Relaxed point defects in Ag2HgSnTeS3 (Cm)

Each is one defect in a periodic cell, named by the atoms that it adds and removes. Nearby atoms may have rearranged, and its site needn't be the most stable one. Unless it was free, the lattice is the bulk crystal's, which may come from another functional.

One interstitial Fe atom (Ag12FeHg6S18Sn6Te6, charge +4, atomic moments summing to 3.8 μB), relaxed in r2SCAN+rVV10:
49
Lattice="8.3618 -4.066 -6.0557 -8.5178 4.066 -6.0919 8.4398 8.1321 0.0181" pbc="T T T"
S 6.259 6.279 -10.852
S 1.958 2.155 -10.846
Hg 1.673 0.086 -9.363
Sn 5.993 0.288 -9.294
Sn 1.817 4.059 -9.327
Hg 5.944 4.241 -9.345
Sn 6.086 8.167 -9.331
S 4.087 8.217 -7.963
S 4.002 0.108 -7.944
S 8.225 3.993 -7.947
S -0.107 4.136 -7.873
Te 8.237 0.006 -7.625
Te 3.913 4.114 -7.498
Te 12.304 4.225 -7.465
Te 8.138 8.081 -7.468
Te -0.219 8.316 -7.541
Te -4.396 4.055 -7.412
Ag 8.475 -2.49 -6.227
Ag 4.491 1.737 -6.199
Ag 12.728 1.751 -6.159
Ag -0.021 2.356 -6.158
Ag 0.097 5.91 -6.166
Ag 4.329 6.571 -6.166
Ag 4.477 -1.485 -6.122
Ag 8.684 5.647 -6.144
Ag 8.521 2.495 -5.991
Ag -4.209 6.493 -5.98
Ag 4.389 9.729 -6.011
Ag 0.096 10.702 -6.025
S 6.402 5.838 -4.871
S 10.724 6.091 -4.793
S -2.053 6.162 -4.782
S 2.145 6.37 -4.798
S 6.43 -2.102 -4.725
S 10.594 1.894 -4.745
S 6.375 2.014 -4.678
S 2.183 10.167 -4.735
S 1.911 1.949 -4.47
S -2.036 2.227 -4.49
Fe -0.085 1.961 -3.262
Hg 10.322 3.941 -3.255
Sn 6.227 3.969 -3.255
Hg 5.635 7.506 -3.29
Sn 1.842 8.262 -3.257
Sn 2.155 -0.232 -3.249
Hg 2.199 4.499 -3.162
Hg 6.19 -0.105 -3.132
S 8.382 8.087 -2.087
S 4.259 4.015 -1.817

One interstitial Fe atom (Ag12FeHg6S18Sn6Te6, atomic moments summing to 3.7 μB), loosely relaxed in r2SCAN+rVV10:
49
Lattice="8.3618 -4.066 -6.0557 -8.5178 4.066 -6.0919 8.4398 8.1321 0.0181" pbc="T T T"
S 6.827 5.322 -10.973
S 2.165 2.245 -10.807
Sn 5.756 8.025 -9.69
Hg 1.601 0.189 -9.316
Sn 1.965 4.178 -9.333
Sn 10.379 4.232 -9.096
Hg 6.029 4.563 -8.753
S -0.132 3.635 -8.285
S 3.993 0.029 -7.993
Te -0.144 7.711 -7.837
S 8.424 3.995 -7.686
Te 7.871 8.15 -7.71
S 4.167 8.342 -7.671
Te -4.387 4.159 -7.603
Te 8.217 0.014 -7.432
Te 3.832 4.047 -7.294
Te 12.46 3.996 -7.3
Ag -0.973 5.078 -6.59
Ag 0.566 10.021 -6.431
Ag -4.175 6.608 -6.259
Ag 4.151 -1.598 -6.101
Ag 0.062 2.236 -6.138
Ag 8.313 5.963 -6.087
Ag 4.253 1.496 -6.001
Ag 4.002 6.497 -5.974
Ag 8.509 -2.342 -5.89
Ag 13.056 1.494 -5.881
Ag -4.011 1.941 -5.904
Ag 8.74 2.296 -5.833
Fe -0.409 7.434 -5.095
S 6.357 2.335 -4.876
S 6.258 -1.956 -4.81
S 2.095 1.989 -4.678
S -2.204 5.906 -4.705
S 6.193 6.181 -4.679
S 10.403 6.327 -4.715
S 1.74 6.485 -4.686
S 10.865 2.058 -4.629
S 2.248 10.172 -4.583
S -1.963 2.081 -4.541
Hg 6.049 0.176 -3.505
Hg 1.802 4.196 -3.304
Sn 6.117 4.187 -3.305
Sn 1.936 0.07 -3.164
Sn -2.274 4.027 -3.11
Hg 10.771 4.381 -3.131
Hg 6.232 8.156 -2.962
S 4.128 4.245 -1.974
S 8.502 8.05 -1.616

One interstitial Fe atom (Ag12FeHg6S18Sn6Te6, charge -2, atomic moments summing to 3.7 μB), relaxed in r2SCAN+rVV10:
49
Lattice="8.3618 -4.066 -6.0557 -8.5178 4.066 -6.0919 8.4398 8.1321 0.0181" pbc="T T T"
S 5.699 5.105 -10.925
S 2.094 2.18 -10.824
Sn 6.528 8.098 -9.727
Sn 1.756 4.072 -9.377
Hg 2.11 -0.196 -9.231
Hg 2.489 8.077 -9.153
Hg 6.03 4.383 -8.438
S -0.255 4.182 -8.057
S 4.346 0.074 -7.928
S 4.648 8.207 -7.916
Te 11.805 4.291 -7.69
Te 8.459 0.061 -7.635
Te -0.014 0.32 -7.613
Te -0.024 8.211 -7.602
S 8.308 4.328 -7.521
Te 3.613 3.759 -7.342
Te -4.628 4.332 -7.333
Ag 12.354 1.902 -6.55
Ag 4.609 6.214 -6.437
Ag 0.757 5.572 -6.268
Ag 8.488 -2.285 -6.051
Ag 4.267 -1.763 -6.093
Ag 4.314 9.999 -6.089
Ag 8.527 2.346 -6.027
Ag -0.054 2.645 -6.025
Ag 8.665 6.26 -5.961
Ag 4.149 1.347 -5.709
Ag -3.985 6.888 -5.653
Ag -0.458 10.57 -5.722
Fe -1.172 7.588 -5.279
S -1.896 5.431 -5.154
S 2.006 10.185 -4.883
S 6.333 2.185 -4.759
S 2.571 6.225 -4.762
S 6.356 -1.817 -4.708
S 6.437 6.102 -4.655
S 1.941 1.765 -4.591
S -2.088 1.908 -4.616
S 10.582 2.003 -4.642
S 10.642 6.207 -4.453
Sn 1.041 8.084 -3.821
Hg 2.175 4.112 -3.449
Sn -2.062 3.901 -3.256
Sn 6.323 4.095 -3.276
Hg 5.8 0.088 -3.161
Sn 1.752 -0.064 -2.956
Hg 5.678 7.936 -3.043
S 4.335 3.939 -1.939
S 8.131 8.104 -1.674

One interstitial Fe atom (Ag12FeHg6S18Sn6Te6, charge -4), loosely relaxed in r2SCAN+rVV10:
49
Lattice="8.3618 -4.066 -6.0557 -8.5178 4.066 -6.0919 8.4398 8.1321 0.0181" pbc="T T T"
Ag 3.756 2.412 -11.121
Hg 1.705 0.417 -10.685
S 6.433 6.122 -10.593
S 1.583 3.406 -10.278
Sn 6.125 8.138 -9.185
Hg -2.042 4.06 -9.107
Hg 6.012 4.08 -9.037
Sn 5.996 -0.22 -8.934
Sn 1.836 5.157 -8.449
S 3.642 -0.183 -8.124
S 3.984 8.1 -8.114
Te 0.13 0.06 -7.969
S 8.483 4.001 -7.918
Te 12.673 3.847 -7.722
Te -4.347 4.201 -7.48
S -0.185 4.082 -7.356
Te 8.638 0.05 -7.277
Te 4.07 3.853 -7.132
Ag 8.15 -2.491 -6.266
Ag 4.253 -1.831 -6.267
Ag 4.655 1.11 -6.297
Ag 13.366 1.437 -6.275
Ag 8.805 5.959 -6.301
Ag 4.343 9.744 -6.263
Ag 4.406 6.569 -6.2
Ag 0.171 10.338 -6.171
Ag 0.098 1.96 -5.977
Ag -0.306 6.176 -5.905
Fe 10.653 0.535 -5.831
Ag 8.611 2.573 -5.798
S 11.002 2.402 -4.952
S 6.582 5.984 -5.027
S 2.064 6.049 -4.863
S 2.307 1.688 -4.82
S 6.444 1.919 -4.795
S -2.153 2.166 -4.83
S 2.201 9.744 -4.824
S 6.242 -2.158 -4.674
S 10.675 6.077 -4.598
S -2.329 5.936 -4.388
Sn 5.363 4.077 -3.797
Hg 6.235 8.071 -3.658
Hg 1.801 3.813 -3.487
Hg 9.552 4.055 -3.305
Sn 2.055 7.924 -3.301
Sn 2.114 -0.097 -3.184
S 8.455 7.951 -1.994
Te 7.405 4.131 -1.572
S 3.579 3.782 -1.208

One interstitial Fe atom (Ag12FeHg6S18Sn6Te6, charge -3, atomic moments summing to 1.4 μB), loosely relaxed in r2SCAN+rVV10:
49
Lattice="8.3618 -4.066 -6.0557 -8.5178 4.066 -6.0919 8.4398 8.1321 0.0181" pbc="T T T"
S 6.174 6.131 -11.311
S 2.087 2.041 -10.656
Sn 6.364 7.937 -9.404
Sn 1.853 4.003 -9.262
Hg 2.23 8.127 -9.188
Hg 2.133 -0.149 -8.979
Hg 5.893 4.063 -8.918
S -0.233 4.037 -8.068
S 4.394 8.194 -7.857
S 4.365 -0.082 -7.764
Te 11.781 4.121 -7.797
Te -0.106 8.158 -7.577
Te -4.54 4 -7.521
S 8.177 4.085 -7.468
Te 8.412 -0.17 -7.418
Te -0.071 0.179 -7.41
Te 3.735 4.063 -7.266
Ag 12.461 1.873 -6.419
Ag 4.333 -2.063 -6.156
Ag 0.318 5.589 -6.21
Ag -4.335 6.44 -6.128
Ag 0.223 10.734 -6.106
Ag 4.335 1.623 -5.973
Ag 8.703 2.167 -6.018
Ag 0.054 2.619 -5.977
Ag 4.336 6.569 -5.995
Ag 8.558 -2.562 -5.947
Ag 8.576 5.983 -5.95
Ag 4.374 9.769 -5.898
S -2.034 6.055 -5.182
Fe -1.327 8.162 -5.141
S 6.349 -2.164 -4.7
S 2.142 1.878 -4.697
S 6.442 2.123 -4.724
S 2.197 6.15 -4.711
S 2.191 10.256 -4.705
S 10.709 1.906 -4.565
S -2.022 2.142 -4.587
S 6.385 6.073 -4.63
S 10.658 6.178 -4.611
Sn 0.938 8.198 -3.729
Hg 5.922 -0.022 -3.364
Hg 1.997 4.106 -3.26
Sn 6.288 4.071 -3.264
Sn -2.067 4.25 -3.257
Sn 1.869 -0.016 -3.2
Hg 5.733 8.167 -3.123
S 4.279 3.988 -1.941
S 8.252 8.174 -1.943

One interstitial Fe atom (Ag12FeHg6S18Sn6Te6, charge -1, atomic moments summing to 2.9 μB), loosely relaxed in r2SCAN+rVV10:
49
Lattice="8.3618 -4.066 -6.0557 -8.5178 4.066 -6.0919 8.4398 8.1321 0.0181" pbc="T T T"
S 6.79 5.291 -10.997
S 2.184 2.199 -10.813
Sn 5.757 8.037 -9.754
Hg 1.612 0.19 -9.251
Sn 2.007 4.136 -9.344
Sn 6.025 -0.014 -9.174
Sn 10.382 4.243 -9.076
Hg 6.085 4.617 -8.745
S -0.083 3.581 -8.286
S 3.951 0.018 -7.919
Te -0.154 7.662 -7.868
Te 7.841 8.166 -7.715
S 4.146 8.333 -7.738
S 8.439 4.037 -7.639
Te -4.36 4.16 -7.584
Te 8.187 -0.003 -7.451
Te 12.464 3.978 -7.27
Te 3.881 4.094 -7.308
Ag -0.814 5.021 -6.54
Ag 0.565 9.964 -6.385
Ag -4.122 6.611 -6.227
Ag 4.192 -1.636 -6.053
Ag 0.01 2.205 -6.063
Ag 8.315 6.014 -6.063
Ag 4.228 1.563 -5.988
Ag 3.968 6.562 -5.976
Ag 8.513 -2.356 -5.921
Ag 13.049 1.456 -5.939
Ag 8.703 2.256 -5.859
Ag 4.412 10.019 -5.933
Fe -0.418 7.406 -5.217
S 6.332 2.372 -4.867
S 6.296 -1.903 -4.769
S 10.848 2.012 -4.664
S -2.133 5.916 -4.738
S 6.163 6.225 -4.714
S 10.415 6.348 -4.712
S 1.722 6.53 -4.708
S 2.073 2.002 -4.643
S -2.025 2.06 -4.513
S 2.258 10.191 -4.548
Hg 6.097 0.238 -3.475
Hg 1.743 4.304 -3.358
Sn 6.099 4.252 -3.299
Hg 10.731 4.332 -3.182
Sn 1.952 0.078 -3.141
Hg 6.246 8.141 -2.943
S 4.075 4.188 -2.009
S 8.516 7.994 -1.595

One interstitial Fe atom (Ag12FeHg6S18Sn6Te6, charge +1, atomic moments summing to 3 μB), loosely relaxed in r2SCAN+rVV10:
49
Lattice="8.3618 -4.066 -6.0557 -8.5178 4.066 -6.0919 8.4398 8.1321 0.0181" pbc="T T T"
S 6.323 6.273 -10.843
S 2.044 2.28 -10.537
Hg 1.762 -0.346 -9.383
Fe 3.9 1.766 -9.307
Sn 1.642 4.433 -9.341
Sn 6.087 8.158 -9.301
Hg 6.101 4.306 -9.246
S 4.315 -0.129 -8.131
S 8.319 4.078 -7.947
S 4.136 8.021 -7.897
S -0.263 4.228 -7.846
Te -0.213 0.085 -7.571
Te 3.838 3.968 -7.636
Te 12.404 4.191 -7.565
Te -4.569 4.058 -7.478
Te -0.252 8.231 -7.514
Te 8.503 -0.094 -7.35
Ag 4.368 1.479 -6.194
Ag 0.26 2.492 -6.162
Ag 12.748 1.831 -6.093
Ag 8.467 2.394 -6.088
Ag 8.506 5.817 -6.131
Ag -4.349 6.525 -6.12
Ag 4.462 9.763 -6.133
Ag 0.139 10.673 -6.112
Ag 4.269 -1.561 -6.005
Ag 4.193 6.333 -6.022
Ag 8.564 -2.537 -5.916
Ag -0.224 5.909 -5.949
S 2.203 9.912 -4.866
S -1.889 1.919 -4.849
S 2.258 1.946 -4.769
S 10.596 2.225 -4.775
S 6.334 5.903 -4.786
S 2.003 6.124 -4.753
S 6.356 -2.101 -4.686
S 6.34 2.075 -4.733
S 10.542 6.283 -4.716
S -2.361 5.882 -4.463
Sn 6.228 4.012 -3.25
Hg 6.097 7.973 -3.297
Sn 1.94 8.057 -3.273
Hg 6.042 0.002 -3.155
Sn 1.924 0.065 -3.248
Sn -1.855 3.758 -3.229
Hg 2.09 4.022 -3.227
Hg 10.388 4.236 -3.145
S -0.077 0.073 -1.92
S 4.286 4.149 -1.829

One interstitial Fe atom (Ag12FeHg6S18Sn6Te6, charge +3, atomic moments summing to 4.5 μB), loosely relaxed in r2SCAN+rVV10:
49
Lattice="8.3618 -4.066 -6.0557 -8.5178 4.066 -6.0919 8.4398 8.1321 0.0181" pbc="T T T"
S 6.295 6.348 -10.874
S 2.123 2.223 -10.541
Hg 1.322 -0.664 -9.384
Fe 4.071 1.938 -9.337
Sn 1.781 4.35 -9.27
Sn 5.981 8.223 -9.314
Hg 6.386 4.499 -9.212
S 4.083 -0.061 -8.177
S 8.44 4.021 -7.874
S -0.166 4.148 -7.904
S 4.006 7.999 -7.945
Te 4.056 4.039 -7.637
Te -0.362 0.147 -7.515
Te -4.487 3.986 -7.503
Te 12.462 4.233 -7.548
Te -0.338 8.185 -7.521
Te 8.27 -0.016 -7.395
Ag 4.304 1.533 -6.218
Ag -4.233 6.396 -6.161
Ag 4.466 9.684 -6.16
Ag 0.126 10.621 -6.157
Ag 12.749 1.839 -6.138
Ag 0.262 2.541 -6.071
Ag 8.517 5.844 -6.143
Ag 4.31 -1.523 -6.008
Ag 8.488 2.401 -5.95
Ag -0.062 5.857 -6.041
Ag 4.227 6.493 -5.963
Ag 8.616 -2.451 -5.944
S 2.199 9.873 -4.878
S -1.938 1.982 -4.814
S 6.289 2.114 -4.752
S 6.345 5.922 -4.777
S 10.566 6.251 -4.75
S 6.39 -2.067 -4.717
S 2.251 1.938 -4.732
S 10.625 2.078 -4.736
S 2.056 6.049 -4.725
S -2.277 5.971 -4.481
Sn 1.971 0.018 -3.254
Sn 2.022 7.989 -3.276
Hg 6.074 0.052 -3.221
Sn -2.058 3.782 -3.244
Sn 6.12 4.03 -3.246
Hg 10.244 4.218 -3.215
Hg 6.19 7.938 -3.227
Hg 1.983 3.948 -3.146
S -0.007 0.107 -1.893
S 4.19 4.115 -1.796
